Relaxed structures from a DFT study of these cases:
- butanethiol adsorbed on bare Rh(111)
- the reaction BuSH → SBu* + H* (by S-H scission; BuSH = butanethiol) on bare Rh(111)
- the reaction BuSH → C4H9S* + H* (by C-H scission; BuSH = butanethiol) on bare Rh(111)

They can include metastable forms and reference structures, such as a clean host or a free molecule. Learned potentials proposed many of the starting structures, and made any amorphous part.

A slab (C4H10Rh64S, net moment 0.9 μB), relaxed in r2SCAN+rVV10 with the first 32 atoms held:
79
Lattice="10.7142 0 0 -5.3571 9.2788 0 0 0 27.5" pbc="T T F"
Rh 0 1.546 6
Rh 2.679 1.546 6
Rh 5.357 1.546 6
Rh 8.036 1.546 6
Rh -1.339 3.866 6
Rh 1.339 3.866 6
Rh 4.018 3.866 6
Rh 6.696 3.866 6
Rh -2.679 6.186 6
Rh 0 6.186 6
Rh 2.679 6.186 6
Rh 5.357 6.186 6
Rh -4.018 8.506 6
Rh -1.339 8.506 6
Rh 1.339 8.506 6
Rh 4.018 8.506 6
Rh 1.339 0.773 8.187
Rh 4.018 0.773 8.187
Rh 6.696 0.773 8.187
Rh 9.375 0.773 8.187
Rh 0 3.093 8.187
Rh 2.679 3.093 8.187
Rh 5.357 3.093 8.187
Rh 8.036 3.093 8.187
Rh -1.339 5.413 8.187
Rh 1.339 5.413 8.187
Rh 4.018 5.413 8.187
Rh 6.696 5.413 8.187
Rh -2.679 7.732 8.187
Rh 0 7.732 8.187
Rh 2.679 7.732 8.187
Rh 5.357 7.732 8.187
Rh -1.339 2.325 10.333
Rh 1.339 2.324 10.34
Rh 4.019 2.32 10.34
Rh 6.696 2.323 10.342
Rh -2.677 4.643 10.346
Rh -0.002 4.643 10.344
Rh 2.676 4.639 10.34
Rh 5.36 4.639 10.341
Rh -1.34 6.956 10.336
Rh 4.018 6.956 10.344
Rh -2.68 9.275 10.332
Rh -0.001 9.274 10.333
Rh 2.676 9.273 10.336
Rh 5.358 9.273 10.335
Rh -4.003 6.948 10.373
Rh 1.325 6.949 10.367
Rh -0.002 1.546 12.497
Rh 8.038 1.545 12.497
Rh 2.674 1.551 12.498
Rh 5.36 1.551 12.504
Rh -1.34 3.821 12.482
Rh 1.352 3.853 12.502
Rh 4.017 3.866 12.501
Rh 6.683 3.854 12.501
Rh 2.687 6.184 12.504
Rh 5.346 6.184 12.506
Rh -4.037 8.524 12.495
Rh 1.358 8.522 12.495
Rh 4.018 8.51 12.499
Rh -1.344 8.561 12.476
Rh -2.714 6.199 12.606
Rh 0.032 6.197 12.591
S -1.319 6.228 14.382
H -1.641 8.465 15
H 6.068 1.212 15.173
H 0.842 7.968 15.16
H -1.24 5.218 15.29
C -1.227 7.625 15.571
H 4.371 1.22 15.653
C 5.393 1.168 16.038
C 0.189 7.894 16.042
H -1.917 7.386 16.385
H 5.561 2.069 16.631
H 0.549 7.045 16.631
C 0.294 9.187 16.856
H 1.303 9.232 17.277
H -0.393 9.144 17.709

A slab (C4H10Rh64S, net moment 0.8 μB), relaxed in r2SCAN+rVV10 with the first 32 atoms held:
79
Lattice="10.7142 0 0 -5.3571 9.2788 0 0 0 27.5" pbc="T T F"
Rh 0 1.546 6
Rh 2.679 1.546 6
Rh 5.357 1.546 6
Rh 8.036 1.546 6
Rh -1.339 3.866 6
Rh 1.339 3.866 6
Rh 4.018 3.866 6
Rh 6.696 3.866 6
Rh -2.679 6.186 6
Rh 0 6.186 6
Rh 2.679 6.186 6
Rh 5.357 6.186 6
Rh -4.018 8.506 6
Rh -1.339 8.506 6
Rh 1.339 8.506 6
Rh 4.018 8.506 6
Rh 1.339 0.773 8.187
Rh 4.018 0.773 8.187
Rh 6.696 0.773 8.187
Rh 9.375 0.773 8.187
Rh 0 3.093 8.187
Rh 2.679 3.093 8.187
Rh 5.357 3.093 8.187
Rh 8.036 3.093 8.187
Rh -1.339 5.413 8.187
Rh 1.339 5.413 8.187
Rh 4.018 5.413 8.187
Rh 6.696 5.413 8.187
Rh -2.679 7.732 8.187
Rh 0 7.732 8.187
Rh 2.679 7.732 8.187
Rh 5.357 7.732 8.187
Rh -0.001 0 10.339
Rh 2.68 0.004 10.34
Rh 5.356 0.003 10.34
Rh 8.035 0 10.341
Rh 1.343 2.32 10.334
Rh 6.692 2.322 10.337
Rh 9.374 2.319 10.339
Rh 0.004 4.638 10.338
Rh 8.029 4.638 10.342
Rh -1.34 6.959 10.337
Rh 1.342 6.955 10.342
Rh 4.018 6.955 10.337
Rh 6.692 6.954 10.341
Rh 4.018 2.326 10.352
Rh 2.685 4.634 10.351
Rh 5.345 4.632 10.36
Rh -0.001 1.545 12.499
Rh 2.671 1.531 12.493
Rh 5.366 1.534 12.492
Rh 8.039 1.548 12.5
Rh -1.34 3.865 12.5
Rh 1.324 3.863 12.487
Rh 6.711 3.866 12.498
Rh -2.675 6.188 12.5
Rh -0.009 6.186 12.499
Rh 2.677 6.203 12.495
Rh 5.369 6.201 12.496
Rh -4.017 8.506 12.501
Rh -1.342 8.502 12.499
Rh 1.337 8.511 12.504
Rh 4.022 8.513 12.497
Rh 4.017 3.867 12.641
H 2.754 6.289 14.695
S 4.027 3.767 14.915
H 1.622 3.968 14.995
H 1.382 8.363 15.034
H 0.338 6.073 15.133
H 3.793 2.456 15.164
C 2.433 4.365 15.621
C 2.403 5.878 15.668
C 1.008 6.428 15.932
C 0.99 7.947 15.975
H -0.024 8.332 16.099
H 3.12 6.251 16.408
H 2.358 3.928 16.619
H 1.612 8.335 16.785
H 0.614 6.015 16.868

A slab (C4H10Rh64S, net moment 0.8 μB), relaxed in r2SCAN+rVV10 with the first 32 atoms held:
79
Lattice="10.7142 0 0 -5.3571 9.2788 0 0 0 27.5" pbc="T T F"
Rh 0 1.546 6
Rh 2.679 1.546 6
Rh 5.357 1.546 6
Rh 8.036 1.546 6
Rh -1.339 3.866 6
Rh 1.339 3.866 6
Rh 4.018 3.866 6
Rh 6.696 3.866 6
Rh -2.679 6.186 6
Rh 0 6.186 6
Rh 2.679 6.186 6
Rh 5.357 6.186 6
Rh -4.018 8.506 6
Rh -1.339 8.506 6
Rh 1.339 8.506 6
Rh 4.018 8.506 6
Rh 1.339 0.773 8.187
Rh 4.018 0.773 8.187
Rh 6.696 0.773 8.187
Rh 9.375 0.773 8.187
Rh 0 3.093 8.187
Rh 2.679 3.093 8.187
Rh 5.357 3.093 8.187
Rh 8.036 3.093 8.187
Rh -1.339 5.413 8.187
Rh 1.339 5.413 8.187
Rh 4.018 5.413 8.187
Rh 6.696 5.413 8.187
Rh -2.679 7.732 8.187
Rh 0 7.732 8.187
Rh 2.679 7.732 8.187
Rh 5.357 7.732 8.187
Rh 0.003 0.008 10.348
Rh 2.674 0.001 10.344
Rh 5.359 -0.001 10.338
Rh 8.04 0.007 10.338
Rh -1.335 2.312 10.347
Rh 4.016 2.316 10.34
Rh -2.675 4.633 10.34
Rh -0.001 4.632 10.341
Rh 2.674 4.632 10.336
Rh 5.359 4.633 10.333
Rh -4.018 6.961 10.335
Rh -1.339 6.96 10.339
Rh 1.34 6.962 10.339
Rh 4.018 6.969 10.338
Rh 1.327 2.309 10.369
Rh 6.704 2.315 10.351
Rh 5.356 1.547 12.495
Rh 2.706 1.558 12.523
Rh -1.339 3.913 12.502
Rh 1.348 3.888 12.5
Rh 4.016 3.869 12.494
Rh 6.682 3.878 12.492
Rh -2.678 6.188 12.495
Rh 0.003 6.189 12.5
Rh 2.678 6.174 12.496
Rh 5.361 6.175 12.49
Rh -3.994 8.465 12.518
Rh -1.326 8.499 12.5
Rh 1.328 8.497 12.497
Rh 4.017 8.456 12.48
Rh 8.009 1.561 12.564
Rh -0.023 1.567 12.661
H 1.373 0.755 13.504
S 9.246 1.586 14.453
H 4.328 8.459 14.623
H 1.771 8.94 14.763
H 2.822 6.706 15.167
H 0.341 6.97 15.296
C 3.836 9.209 15.279
C 2.43 8.761 15.635
C 2.366 7.279 15.99
H 9.837 0.024 16.159
C 0.937 6.802 16.202
H 7.38 0.099 16.443
H 0.903 5.735 16.426
H 2.976 7.077 16.878
H 0.453 7.34 17.021

A slab (C4H10Rh64S, net moment 0.9 μB), relaxed in r2SCAN+rVV10 with the first 32 atoms held:
79
Lattice="10.7142 0 0 -5.3571 9.2788 0 0 0 27.5" pbc="T T F"
Rh 0 1.546 6
Rh 2.679 1.546 6
Rh 5.357 1.546 6
Rh 8.036 1.546 6
Rh -1.339 3.866 6
Rh 1.339 3.866 6
Rh 4.018 3.866 6
Rh 6.696 3.866 6
Rh -2.679 6.186 6
Rh 0 6.186 6
Rh 2.679 6.186 6
Rh 5.357 6.186 6
Rh -4.018 8.506 6
Rh -1.339 8.506 6
Rh 1.339 8.506 6
Rh 4.018 8.506 6
Rh 1.339 0.773 8.187
Rh 4.018 0.773 8.187
Rh 6.696 0.773 8.187
Rh 9.375 0.773 8.187
Rh 0 3.093 8.187
Rh 2.679 3.093 8.187
Rh 5.357 3.093 8.187
Rh 8.036 3.093 8.187
Rh -1.339 5.413 8.187
Rh 1.339 5.413 8.187
Rh 4.018 5.413 8.187
Rh 6.696 5.413 8.187
Rh -2.679 7.732 8.187
Rh 0 7.732 8.187
Rh 2.679 7.732 8.187
Rh 5.357 7.732 8.187
Rh 8.033 0.002 10.344
Rh 10.71 0.005 10.337
Rh 1.337 2.322 10.332
Rh 4.019 2.319 10.339
Rh 6.698 2.322 10.341
Rh -2.675 4.64 10.343
Rh -0.002 4.641 10.336
Rh 2.677 4.643 10.331
Rh 5.361 4.638 10.34
Rh -4.013 6.957 10.335
Rh -1.337 6.955 10.348
Rh 4.013 6.961 10.336
Rh -2.675 9.277 10.342
Rh -0.001 9.276 10.342
Rh -1.342 2.337 10.365
Rh 1.321 6.951 10.374
Rh 0.006 1.523 12.494
Rh 2.682 1.542 12.501
Rh 5.356 1.547 12.501
Rh 8.029 1.539 12.503
Rh 1.391 3.841 12.474
Rh 4.024 3.867 12.498
Rh 6.678 3.862 12.501
Rh -2.717 6.209 12.483
Rh 2.704 6.193 12.495
Rh 5.357 6.188 12.498
Rh -4.018 8.505 12.5
Rh -1.344 8.523 12.503
Rh 1.343 8.515 12.506
Rh 4.021 8.503 12.499
Rh -1.348 3.836 12.583
Rh 0.029 6.206 12.61
S -0.634 4.961 14.39
H -0.223 2.229 14.879
H 1.494 4.182 15.004
H -1.545 5.374 15.312
H 2.158 1.958 15.511
C 0.537 4.117 15.538
H -4.693 9.247 15.463
C 0.164 2.672 15.813
C 1.367 1.849 16.265
C 1.015 0.377 16.417
H 0.6 4.738 16.434
H -0.651 2.613 16.541
H -3.474 9.072 16.728
H 0.223 0.229 17.155
H 1.77 2.248 17.202

A slab (C4H10Rh64S, net moment 0.8 μB), relaxed in r2SCAN+rVV10 with the first 32 atoms held:
79
Lattice="10.7142 0 0 -5.3571 9.2788 0 0 0 27.5" pbc="T T F"
Rh 0 1.546 6
Rh 2.679 1.546 6
Rh 5.357 1.546 6
Rh 8.036 1.546 6
Rh -1.339 3.866 6
Rh 1.339 3.866 6
Rh 4.018 3.866 6
Rh 6.696 3.866 6
Rh -2.679 6.186 6
Rh 0 6.186 6
Rh 2.679 6.186 6
Rh 5.357 6.186 6
Rh -4.018 8.506 6
Rh -1.339 8.506 6
Rh 1.339 8.506 6
Rh 4.018 8.506 6
Rh 1.339 0.773 8.187
Rh 4.018 0.773 8.187
Rh 6.696 0.773 8.187
Rh 9.375 0.773 8.187
Rh 0 3.093 8.187
Rh 2.679 3.093 8.187
Rh 5.357 3.093 8.187
Rh 8.036 3.093 8.187
Rh -1.339 5.413 8.187
Rh 1.339 5.413 8.187
Rh 4.018 5.413 8.187
Rh 6.696 5.413 8.187
Rh -2.679 7.732 8.187
Rh 0 7.732 8.187
Rh 2.679 7.732 8.187
Rh 5.357 7.732 8.187
Rh 0 0.001 10.337
Rh -1.338 2.324 10.341
Rh 1.337 2.325 10.341
Rh 4.018 2.32 10.339
Rh 6.695 2.321 10.34
Rh -2.675 4.642 10.338
Rh 2.675 4.641 10.336
Rh 5.357 4.639 10.34
Rh -4.013 6.958 10.342
Rh 4.013 6.959 10.341
Rh -2.676 9.274 10.34
Rh -0.002 9.275 10.336
Rh 2.675 9.277 10.338
Rh -0.001 4.65 10.356
Rh -1.331 6.954 10.357
Rh 1.331 6.956 10.351
Rh 0 1.543 12.501
Rh 2.679 1.546 12.501
Rh 5.357 1.55 12.501
Rh 8.035 1.549 12.5
Rh 1.344 3.849 12.493
Rh -1.347 3.852 12.496
Rh 4.021 3.859 12.495
Rh 6.695 3.863 12.5
Rh -2.693 6.185 12.496
Rh 2.691 6.18 12.493
Rh 5.361 6.184 12.504
Rh -4.021 8.51 12.499
Rh -1.348 8.522 12.496
Rh 1.346 8.523 12.487
Rh 4.022 8.513 12.497
Rh 0.002 6.187 12.638
H 2.711 6.029 14.643
S -0.178 6.286 14.901
H 5.208 6.141 14.984
H 1.261 8.139 15.121
H 3.753 8.188 15.195
H 0.191 5.063 15.354
C 2.551 6.475 15.649
C 1.221 7.196 15.68
C 5.051 6.642 15.952
C 3.728 7.391 15.955
H 5.896 7.315 16.104
H 2.533 5.62 16.336
H 5.078 5.867 16.722
H 0.903 7.418 16.702
H 3.576 7.888 16.92

A slab (C4H10Rh64S, net moment 0.9 μB), relaxed in r2SCAN+rVV10 with the first 32 atoms held:
79
Lattice="10.7142 0 0 -5.3571 9.2788 0 0 0 27.5" pbc="T T F"
Rh 0 1.546 6
Rh 2.679 1.546 6
Rh 5.357 1.546 6
Rh 8.036 1.546 6
Rh -1.339 3.866 6
Rh 1.339 3.866 6
Rh 4.018 3.866 6
Rh 6.696 3.866 6
Rh -2.679 6.186 6
Rh 0 6.186 6
Rh 2.679 6.186 6
Rh 5.357 6.186 6
Rh -4.018 8.506 6
Rh -1.339 8.506 6
Rh 1.339 8.506 6
Rh 4.018 8.506 6
Rh 1.339 0.773 8.187
Rh 4.018 0.773 8.187
Rh 6.696 0.773 8.187
Rh 9.375 0.773 8.187
Rh 0 3.093 8.187
Rh 2.679 3.093 8.187
Rh 5.357 3.093 8.187
Rh 8.036 3.093 8.187
Rh -1.339 5.413 8.187
Rh 1.339 5.413 8.187
Rh 4.018 5.413 8.187
Rh 6.696 5.413 8.187
Rh -2.679 7.732 8.187
Rh 0 7.732 8.187
Rh 2.679 7.732 8.187
Rh 5.357 7.732 8.187
Rh 0.009 0.002 10.336
Rh -1.334 2.327 10.336
Rh 1.343 2.322 10.343
Rh 4.019 2.317 10.34
Rh 6.694 2.318 10.338
Rh -2.675 4.643 10.336
Rh 2.677 4.642 10.34
Rh 5.357 4.639 10.337
Rh -4.012 6.961 10.338
Rh -1.337 6.96 10.346
Rh 1.336 6.96 10.341
Rh 4.015 6.959 10.338
Rh -0.002 9.275 10.342
Rh 2.676 9.277 10.33
Rh 0.003 4.661 10.372
Rh -2.659 9.27 10.372
Rh -0.003 1.544 12.498
Rh 8.038 1.546 12.496
Rh 2.675 1.554 12.505
Rh 5.361 1.565 12.501
Rh -1.343 3.837 12.492
Rh 1.345 3.858 12.505
Rh 4.016 3.865 12.499
Rh 6.689 3.854 12.492
Rh -2.728 6.159 12.499
Rh 2.699 6.18 12.5
Rh 5.344 6.186 12.493
Rh -4.043 8.515 12.495
Rh 1.386 8.533 12.475
Rh 4.019 8.508 12.496
Rh 0.01 6.147 12.608
Rh -1.369 8.529 12.605
S -0.528 7.432 14.382
H -3.17 6.269 14.668
H -2.042 4.967 15.096
H 0.452 8.046 15.097
H 5.591 4.849 15.376
C -2.537 5.863 15.489
H 6.703 3.55 15.795
C -1.505 6.893 15.863
C 6.216 4.45 16.182
H -1.953 7.807 16.26
C 7.244 5.479 16.633
H -0.768 6.504 16.569
H 5.558 4.154 17.002
H 6.739 6.376 17.007
H -2.877 5.081 17.464

A slab (C4H10Rh64S, net moment 0.9 μB), relaxed in r2SCAN+rVV10 with the first 32 atoms held:
79
Lattice="10.7142 0 0 -5.3571 9.2788 0 0 0 27.5" pbc="T T F"
Rh 0 1.546 6
Rh 2.679 1.546 6
Rh 5.357 1.546 6
Rh 8.036 1.546 6
Rh -1.339 3.866 6
Rh 1.339 3.866 6
Rh 4.018 3.866 6
Rh 6.696 3.866 6
Rh -2.679 6.186 6
Rh 0 6.186 6
Rh 2.679 6.186 6
Rh 5.357 6.186 6
Rh -4.018 8.506 6
Rh -1.339 8.506 6
Rh 1.339 8.506 6
Rh 4.018 8.506 6
Rh 1.339 0.773 8.187
Rh 4.018 0.773 8.187
Rh 6.696 0.773 8.187
Rh 9.375 0.773 8.187
Rh 0 3.093 8.187
Rh 2.679 3.093 8.187
Rh 5.357 3.093 8.187
Rh 8.036 3.093 8.187
Rh -1.339 5.413 8.187
Rh 1.339 5.413 8.187
Rh 4.018 5.413 8.187
Rh 6.696 5.413 8.187
Rh -2.679 7.732 8.187
Rh 0 7.732 8.187
Rh 2.679 7.732 8.187
Rh 5.357 7.732 8.187
Rh 8.038 0.01 10.348
Rh 4.016 2.315 10.343
Rh 6.704 2.318 10.346
Rh 9.374 2.319 10.32
Rh 2.67 4.635 10.334
Rh 5.365 4.636 10.336
Rh -4.013 6.961 10.348
Rh -1.342 6.958 10.344
Rh 1.334 6.96 10.343
Rh 4.019 6.969 10.338
Rh -2.68 9.277 10.344
Rh -0.002 9.278 10.338
Rh 0.001 0.01 10.357
Rh 1.33 2.314 10.353
Rh -2.668 4.635 10.36
Rh -0.011 4.632 10.358
Rh 5.343 1.547 12.5
Rh 2.693 1.556 12.505
Rh 1.375 3.885 12.49
Rh 4.017 3.87 12.496
Rh 6.658 3.884 12.49
Rh -2.686 6.172 12.529
Rh 0.017 6.192 12.505
Rh 2.681 6.181 12.495
Rh 5.345 6.176 12.496
Rh -4.029 8.504 12.526
Rh -1.313 8.52 12.528
Rh 1.328 8.495 12.498
Rh 4.017 8.466 12.495
Rh 0.049 1.523 12.565
Rh 7.984 1.522 12.551
Rh -1.335 3.917 12.579
H -2.665 7.738 13.504
S 9.356 2.28 14.134
H 4.088 8.67 14.782
H 2.02 7.389 15.402
H 7.389 0.653 15.502
H 3.484 6.489 15.8
C 3.731 8.645 15.831
C 9.06 1.929 15.923
C 2.908 7.385 16.044
C 8.294 0.631 16.123
H 8.502 2.799 16.273
H -0.665 1.918 16.385
H 4.641 8.623 16.441
H 2.571 7.302 17.081
H 7.958 0.615 17.168

A slab (C4H10Rh64S, net moment 1.1 μB), relaxed in r2SCAN+rVV10 with the first 32 atoms held:
79
Lattice="10.7142 0 0 -5.3571 9.2788 0 0 0 27.5" pbc="T T F"
Rh 0 1.546 6
Rh 2.679 1.546 6
Rh 5.357 1.546 6
Rh 8.036 1.546 6
Rh -1.339 3.866 6
Rh 1.339 3.866 6
Rh 4.018 3.866 6
Rh 6.696 3.866 6
Rh -2.679 6.186 6
Rh 0 6.186 6
Rh 2.679 6.186 6
Rh 5.357 6.186 6
Rh -4.018 8.506 6
Rh -1.339 8.506 6
Rh 1.339 8.506 6
Rh 4.018 8.506 6
Rh 1.339 0.773 8.187
Rh 4.018 0.773 8.187
Rh 6.696 0.773 8.187
Rh 9.375 0.773 8.187
Rh 0 3.093 8.187
Rh 2.679 3.093 8.187
Rh 5.357 3.093 8.187
Rh 8.036 3.093 8.187
Rh -1.339 5.413 8.187
Rh 1.339 5.413 8.187
Rh 4.018 5.413 8.187
Rh 6.696 5.413 8.187
Rh -2.679 7.732 8.187
Rh 0 7.732 8.187
Rh 2.679 7.732 8.187
Rh 5.357 7.732 8.187
Rh 10.712 -0.001 10.338
Rh 1.341 2.323 10.333
Rh 4.023 2.312 10.346
Rh 6.696 2.312 10.338
Rh 9.372 2.321 10.344
Rh -2.674 4.641 10.334
Rh 0.002 4.649 10.35
Rh 2.675 4.646 10.336
Rh 5.357 4.636 10.337
Rh -4.011 6.96 10.339
Rh 4.011 6.959 10.331
Rh -2.666 9.275 10.346
Rh 2.668 9.271 10.345
Rh -1.326 6.959 10.35
Rh 1.333 6.968 10.37
Rh 0.011 9.269 10.357
Rh 0.005 1.545 12.494
Rh 8.049 1.548 12.495
Rh 2.646 1.564 12.52
Rh 5.378 1.57 12.521
Rh -1.341 3.857 12.494
Rh 1.348 3.852 12.487
Rh 4.021 3.881 12.5
Rh 6.698 3.875 12.489
Rh -2.694 6.185 12.491
Rh 2.701 6.182 12.489
Rh 5.361 6.184 12.493
Rh -4.032 8.501 12.502
Rh -1.352 8.486 12.511
Rh 4.033 8.502 12.482
Rh 0.007 6.181 12.608
Rh 1.364 8.523 12.663
H 3.972 0.769 13.464
H 8.165 0.965 14.815
H 5.737 1.785 14.812
H 2.437 7.751 14.839
C 1.597 8.458 14.751
S -0.022 6.162 14.879
H 1.176 5.617 15.208
H -0.523 8.418 15.267
C 7.377 0.486 15.427
C 0.394 7.85 15.445
C 6.28 1.495 15.726
H 6.701 2.41 16.144
H 7.882 0.228 16.371
H 5.542 1.107 16.432
H 0.542 7.777 16.533
